Relaxed structures: amorphous In64Ge30Sn6 oxide

A learned potential made each cell by melting and quenching, and DFT then relaxed it at 0 K.

A cell of the glass, with its volume free (Ge11In24O62Sn2), relaxed in r2SCAN+rVV10:
99
Lattice="10.7605 0 0 0 10.7605 0 0 0 10.7605" pbc="T T T"
O 8.175 4.571 0.003
In 5.366 0.432 0.095
O 9.495 1.146 0.187
In 2.468 8.714 0.26
O 3.119 6.739 0.986
In 9.813 7.19 0.977
O 6.745 7.814 0.97
O 9.072 9.232 1.102
In 1.473 4.631 1.186
O 1.802 2.406 1.301
O 10.117 3.582 1.626
O 0.352 10.71 1.557
Ge 8.536 4.365 1.696
In 4.999 7.173 1.823
O 6.485 10.574 1.839
Ge 7.504 9.157 1.903
O 4.527 1.287 1.973
O 2.599 9.55 2.129
O 3.588 4.152 2.177
In 10.156 1.63 2.276
Ge 3.267 2.466 2.373
O 8.602 5.922 2.53
O 0.305 7.628 2.619
O 7.333 3.623 2.765
In 6.54 1.569 3.183
O 1.382 5.022 3.226
O 8.48 0.968 3.344
O 4.806 8.596 3.343
In 0.874 9.688 3.274
O 5.475 5.874 3.392
In 3.895 10.462 3.446
O 7.748 8.632 3.555
O 2.758 1.689 3.835
In 3.523 5.322 3.906
Ge 0.799 6.531 3.862
O 0.202 1.124 4.156
O 5.113 2.753 4.166
Sn 7.209 5.156 4.217
O 2.311 7.072 4.596
O 10.338 9.296 4.823
O 5.618 0.11 4.853
In 6.055 8.625 4.949
O 2.329 10.187 4.902
O 10.303 6.265 5.049
In 9.307 0.323 5.236
O 8.786 4.231 5.253
O 7.098 6.802 5.446
In 8.942 7.928 5.37
Sn 1.624 1.484 5.516
Ge 4.682 3.097 5.826
O 6.158 4.413 5.844
O 3.657 4.628 5.812
O 0.774 3.486 5.886
O 7.867 1.522 6.128
O 7.676 9.722 6.149
Ge 10.338 4.782 6.193
In 2.438 8.503 6.171
O 4.506 7.91 6.408
Ge 6.384 0.551 6.452
O 3.135 2.281 6.59
O 0.365 0.611 6.862
O 5.672 2.211 7.065
In 7.716 3.444 7.053
In 5.547 6.09 7.099
O 0.866 5.728 7.275
O 8.958 7.593 7.37
In 2.23 4.156 7.501
O 0.776 8.511 7.468
O 9.354 4.708 7.701
O 2.731 10.059 7.696
O 5.852 10.371 7.805
Ge 0.889 10.188 8.109
O 4.056 5.039 8.356
In 4.443 8.965 8.43
In 7.881 9.068 8.358
O 6.69 4.729 8.47
In 10.559 7.043 8.606
O 6.182 7.62 8.551
O 8.604 2.381 8.722
O 0.922 3.013 8.827
O 9.858 10.048 8.961
O 3.044 7.418 9.22
In 5.38 3.56 9.608
In 9.93 3.898 9.553
O 1.288 0.024 9.826
O 4.169 1.915 9.859
O 8.844 7.325 9.891
O 7.307 10.493 9.871
Ge 8.039 1.322 9.975
In 2.152 1.932 10.028
Ge 3.582 5.924 10.023
In 7.083 6.301 9.958
O 2.645 4.45 10.269
O 4.317 9.503 10.454
O 0.089 5.602 10.615
O 0.449 8.462 10.603
O 5.24 5.542 10.729
O 6.679 2.179 10.754
Ge 10.365 10.167 10.756

A cell of the glass, with its volume free (Ge11In24O62Sn2), relaxed in r2SCAN+rVV10:
99
Lattice="10.9736 0 0 0 10.9736 0 0 0 10.9736" pbc="T T T"
O 7.231 0.524 0.043
O 1.804 7.937 0.025
In 3.208 9.46 0.149
O 4.278 5.929 0.342
O 4.659 10.937 0.257
In 8.657 7.199 0.411
O 10.157 1.237 0.494
O 6.801 6.157 0.795
O 10.801 6.611 0.769
O 8.554 3.36 1.027
O 0.565 3.907 1.333
O 4.797 8.358 1.28
Sn 6.101 10.025 1.314
In 0.526 0.064 1.496
O 10.501 9.15 1.47
In 8.385 1.377 1.612
Ge 0.9 8.001 1.578
O 3.405 3.385 1.749
O 2.067 9.464 2.062
Sn 5.269 6.457 2.154
Ge 1.835 3.097 2.354
O 7.759 10.412 2.42
O 1.755 1.35 2.594
In 10.601 5.374 2.598
O 8.991 6.971 2.633
O 0.999 7.017 3.053
In 9.25 9.125 3.113
O 4.897 10.749 3.063
O 7.304 2.337 3.224
O 3.807 5.626 3.251
O 6.226 5.055 3.535
O 6.264 7.72 3.482
O 1.209 4.072 3.713
O 10.915 10.41 3.689
O 9.885 1.828 3.794
In 2.665 10.567 3.81
O 9.137 4.561 3.999
In 5.672 1.437 4.099
In 7.79 6.333 4.285
Ge 8.567 2.912 4.363
In 2.648 6.954 4.363
O 3.437 8.8 4.586
O 4.311 2.924 4.683
Ge 4.868 4.696 4.681
In 5.524 9.292 4.663
Ge 10.848 0.736 4.935
O 8.539 8.491 4.914
O 1.665 0.816 5.24
O 6.766 10.972 5.162
In 0.75 3.85 5.669
O 4.075 5.963 5.707
O 1.482 5.973 5.763
O 8.014 2.628 5.976
O 4.19 10.95 5.955
O 6.023 4.437 6.091
O 9.808 10.801 6.122
O 10.645 2.145 6.235
O 0.081 8.246 6.182
Ge 9.515 9.082 6.245
O 7.86 6.377 6.392
In 3.361 1.753 6.53
O 10.291 5.062 6.527
O 5.664 8.421 6.617
In 7.281 0.901 6.919
O 2.352 3.467 6.925
Ge 0.22 6.599 6.907
Ge 7.088 7.653 7.301
In 3.011 5.424 7.386
O 8.272 9.032 7.53
O 5.475 2.141 7.606
Ge 5.785 3.887 7.705
In 4.507 9.875 7.732
Ge 10.272 1.737 7.93
In 8.878 5.098 8.084
O 9.949 6.93 8.17
O 1.504 6.54 8.256
O 0.72 0.834 8.386
O 8.808 0.874 8.399
O 6.337 10.703 8.489
O 3.479 0.786 8.621
O 4.474 4.684 8.647
O 10.184 3.293 8.744
O 7.252 3.955 8.651
O 6.809 6.862 8.813
O 4.048 8.643 9.293
Ge 2.003 1.218 9.526
In 8.205 10.1 9.626
In 5.533 1.21 9.79
In 0.232 7.371 9.761
O 2.035 2.876 10.062
O 9.587 8.665 10.12
O 9.022 5.314 10.238
In 5.43 7.373 10.25
O 5.531 3.046 10.696
O 1.78 10.969 10.741
In 10.273 3.33 10.807
In 3.686 4.012 10.788
In 7.182 4.308 10.817
O 7.046 8.769 10.947

A cell of the glass, with its volume free (Ge12In24O64Sn2), relaxed in r2SCAN+rVV10:
102
Lattice="11.0766 0 0 0 11.0766 0 0 0 11.0766" pbc="T T T"
In 4.772 3.171 0.097
O 1.213 5.052 0.051
O 10.71 10.523 0.289
O 9.801 7.007 0.353
Sn 7.25 1.044 0.554
O 0.841 1.917 0.633
O 1.218 8.058 0.628
O 3.596 6.424 0.681
Ge 1.611 3.471 0.769
O 7.808 5.131 0.828
O 5.039 1.101 0.905
In 3.206 8.463 0.996
O 7.278 9.902 1.048
In 5.644 6.429 1.088
O 2.787 10.624 1.515
In 0.497 6.336 1.551
Ge 8.647 6.471 1.566
O 3.107 3.082 1.726
In 0.717 0.113 1.942
O 5.319 4.438 1.857
O 5.041 8.404 2.04
O 0.633 4.234 2.227
O 7.249 7.293 2.267
O 7.25 1.631 2.49
Ge 6.626 9.115 2.548
In 4.267 0.56 2.776
O 10.124 1.435 2.761
O 9.844 6.501 2.915
Ge 4.11 3.868 2.973
O 1.739 6.959 3.203
O 0.354 9.627 3.297
O 1.515 1.587 3.439
Ge 8.59 1.82 3.542
Sn 0.045 3.023 3.601
O 5.778 10.415 3.592
O 8.056 9.231 3.726
O 4.632 2.429 3.849
O 4.787 6.345 4.003
O 9.171 3.439 4.143
O 2.922 4.597 4.063
Ge 1.269 8.487 4.153
Ge 3.097 6.498 4.348
O 3.108 0.037 4.493
In 9.339 7.819 4.619
O 2.966 8.394 4.671
O 8.56 0.938 5.063
Ge 1.899 1.189 5.151
O 8.148 6.393 5.45
O 0.232 7.888 5.443
In 7.323 10.306 5.415
O 0.739 2.889 5.474
In 6.125 6.601 5.546
In 4.302 9.827 5.516
O 6.459 4.244 5.588
In 5.289 2.575 5.846
O 5.959 8.69 5.762
O 2.434 6.169 5.967
O 0.769 0.183 6.092
O 5.614 0.548 6.166
In 2.435 4.132 6.192
In 8.461 4.508 6.167
O 2.998 2.042 6.327
O 8.928 9.08 6.394
In 10.007 1.19 6.695
O 10.526 5.346 7.01
O 9.391 3.045 7.235
In 0.894 6.837 7.328
O 4.411 3.796 7.403
O 3.312 9.645 7.358
O 7.951 0.118 7.495
O 5.312 6.466 7.493
In 1.353 10.104 7.889
Ge 8.945 9.778 7.988
Ge 10.824 3.925 8.124
O 1.616 4.369 8.116
In 5.921 0.251 8.222
Ge 5.599 4.886 8.234
O 0.371 2.187 8.342
O 7.298 4.49 8.303
O 10.347 10.869 8.303
In 2.542 2.213 8.533
In 4.365 8.158 8.513
O 0.165 8.454 8.462
O 6.156 9.229 8.51
O 2.587 7.052 8.64
O 4.396 1.351 9.1
O 1.825 0.339 9.459
O 8.656 9.029 9.568
O 10.173 4.275 9.693
O 4.936 4.968 9.877
In 2.844 5.537 9.958
In 10.758 1.122 10.112
O 6.773 10.998 10.072
In 8.262 3.895 10.217
Ge 6.904 9.176 10.239
O 4.025 9.236 10.316
O 2.819 3.261 10.355
In 10.682 8.658 10.523
In 3.587 0.121 10.644
O 6.63 2.701 10.607
O 6.419 7.545 10.561
O 8.968 1.83 10.877

A cell of the glass, with its volume free (Ge11In24O62Sn2), relaxed in r2SCAN+rVV10:
99
Lattice="10.884 0 0 0 10.884 0 0 0 10.884" pbc="T T T"
O 1.075 4.189 0.035
O 5.107 1.487 0.15
O 4.105 4.742 0.093
O 4.542 7.673 0.162
O 2.247 1.833 0.312
O 10.318 2.128 0.292
In 7.029 1.806 0.714
O 10.81 9.771 0.777
In 9.337 3.951 0.903
In 8.779 10.042 0.899
In 1.502 5.977 1.019
In 8.858 6.927 1.303
In 4.449 10.338 1.304
In 3.982 2.796 1.38
Ge 0.971 2.477 1.459
O 6.637 7.162 1.527
In 4.908 5.953 1.725
O 2.583 9.395 1.928
O 10.762 6.568 2.082
Ge 0.971 10.089 2.091
O 7.315 0.099 2.162
O 8.197 2.478 2.39
O 10.762 3.616 2.408
O 5.416 4.007 2.435
O 2.946 6.357 2.355
O 0.972 0.949 2.53
O 2.336 3.348 2.513
O 8.444 5.182 2.472
O 4.313 1.06 2.709
O 8.69 8.614 2.712
O 5.002 9.537 3.226
Ge 8.15 1.01 3.44
In 3.248 8.07 3.522
In 7.172 3.875 3.604
In 10.268 5.339 3.696
O 5.136 6.872 3.749
In 6.704 8.326 3.663
O 0.599 9.413 3.68
O 9.596 0.194 3.876
Ge 4.073 0.181 4.223
Sn 9.609 8.887 4.53
In 2.097 3.227 4.618
O 8.106 7.077 4.747
In 0.649 0.474 4.782
O 7.334 1.817 4.766
O 2.666 1.199 4.922
O 10.705 7.174 4.891
O 3.092 9.651 4.903
O 8.957 4.514 5.145
O 7.71 9.64 5.111
O 0.906 4.914 5.278
O 2.852 6.889 5.285
O 6.456 4.666 5.381
In 4.591 5.669 5.364
O 0.334 2.366 5.518
O 5.055 0.409 5.708
O 3.798 3.788 5.747
Ge 7.759 5.811 5.898
Ge 1.203 6.607 5.869
O 10.734 9.818 6.092
In 7.184 0.373 6.336
O 6.019 6.855 6.515
In 10.143 3.679 6.676
In 3.479 10.124 6.868
In 4.683 2.531 7.134
O 8.502 5.68 7.475
O 1.132 7.116 7.474
O 8.9 0.294 7.576
Ge 10.073 9.823 7.744
O 6.269 1.376 7.928
O 5.101 9.146 8.022
O 3.58 1.018 8.104
Ge 5.532 7.44 8.056
O 9.404 8.302 8.124
O 0.224 4.746 8.229
O 2.089 9.545 8.22
O 8.891 3.022 8.262
O 5.594 4.235 8.392
O 3.984 6.569 8.503
O 2.932 3.897 8.608
O 0.745 2.171 8.696
In 10.496 6.72 8.884
In 7.689 4.654 9.077
O 10.802 10.677 9.142
Ge 1.268 3.767 9.223
Ge 4.219 4.921 9.25
In 5.269 0.174 9.317
Sn 9.636 1.476 9.274
O 6.568 6.945 9.38
In 1.944 0.52 9.459
In 2.895 8.26 9.697
O 1.291 7.107 10.214
O 3.472 10.232 10.34
O 8.191 0.619 10.356
O 9.277 5.664 10.383
O 7.477 3.658 10.843
O 8.214 8.344 10.789
Ge 6.37 8.056 10.854
O 6.094 9.828 10.875

A cell of the glass, with its volume free (Ge11In24O62Sn2), relaxed in r2SCAN+rVV10:
99
Lattice="10.9093 0 0 0 10.9093 0 0 0 10.9093" pbc="T T T"
O 0.312 10.809 0.047
O 1.938 4.773 0.319
In 9.199 4.901 0.313
O 10.469 2.767 0.641
O 8.342 0.772 0.845
O 5.547 7.096 0.858
In 3.728 6.128 0.961
In 1.361 9.314 1.011
O 2.431 2.251 1.093
O 10.295 8.526 1.144
O 7.989 6.444 1.431
O 6.327 9.556 1.641
In 8.506 9.523 1.66
Sn 1.067 3.662 1.793
O 2.347 7.506 1.76
O 8.06 3.609 1.936
O 5.051 1.324 2.036
O 10.517 5.168 1.992
O 2.847 10.455 2.07
Ge 3.274 1.266 2.3
O 4.469 4.747 2.418
In 9.035 1.824 2.696
In 6.191 3.754 2.825
In 6.471 7.345 2.791
Ge 5.874 10.802 2.751
O 9.867 10.791 2.917
O 2.041 4.848 3.11
In 0.775 6.675 3.078
O 0.109 2.653 3.213
O 0.944 8.801 3.372
O 7.323 0.552 3.492
In 8.919 4.918 3.509
O 4.436 7.149 3.489
O 7.979 8.546 3.512
In 3.118 8.84 3.582
O 3.138 2.127 3.819
Ge 3.574 5.577 3.907
O 6.93 5.565 4.02
O 4.889 10.024 4.035
Ge 0.081 10.152 4.113
O 10.002 6.503 4.327
O 8.771 3.045 4.521
O 1.363 0.253 4.608
O 6.211 2.788 4.604
O 2.235 6.516 4.815
In 1.173 2.267 4.886
In 7.99 10.023 4.947
O 4.222 4.768 5.352
O 10.011 9.662 5.483
In 4.422 2.481 5.623
O 2.754 9.026 5.662
Ge 7.613 2.407 5.854
O 8.489 0.864 6.072
In 6.454 5.849 6.117
Ge 10.005 6.445 6.104
In 4.769 9.475 6.193
O 0.042 4.927 6.3
O 2.477 3.021 6.353
In 2.251 5.22 6.514
O 5.083 7.333 6.459
O 6.82 9.612 6.542
O 3.924 0.581 6.575
O 8.398 6.523 6.696
O 0.208 1.743 6.781
O 0.112 7.661 6.849
O 6.13 2.017 6.89
Ge 1.625 8.559 6.918
O 8.357 3.482 7.115
In 10.027 10.891 7.273
In 2.166 1.101 7.624
O 2.459 7.191 7.729
O 1.173 10.109 7.665
In 10.525 3.501 7.818
O 6.108 4.739 7.813
In 5.284 0.78 8.327
O 1.596 4.572 8.429
O 4.771 9.496 8.356
In 4.492 7.354 8.475
In 7.21 9.06 8.502
O 9.321 9.338 8.483
Ge 7.468 4.052 8.715
O 3.66 1.84 9.021
O 6.445 7.268 9.111
O 9.44 1.196 9.253
O 1.012 2.153 9.259
O 9.225 3.942 9.346
O 6.832 10.889 9.464
O 6.867 2.581 9.646
In 1.473 6.32 9.597
O 3.622 6.033 9.819
In 2.696 3.383 9.861
O 10.271 6.341 9.932
Sn 10.065 8.322 10.048
O 1.213 8.365 9.999
Ge 7.861 1.217 10.13
O 7.269 5.128 10.277
Ge 10.811 1.45 10.423
O 8.053 8.42 10.616
Ge 7.014 6.848 10.784
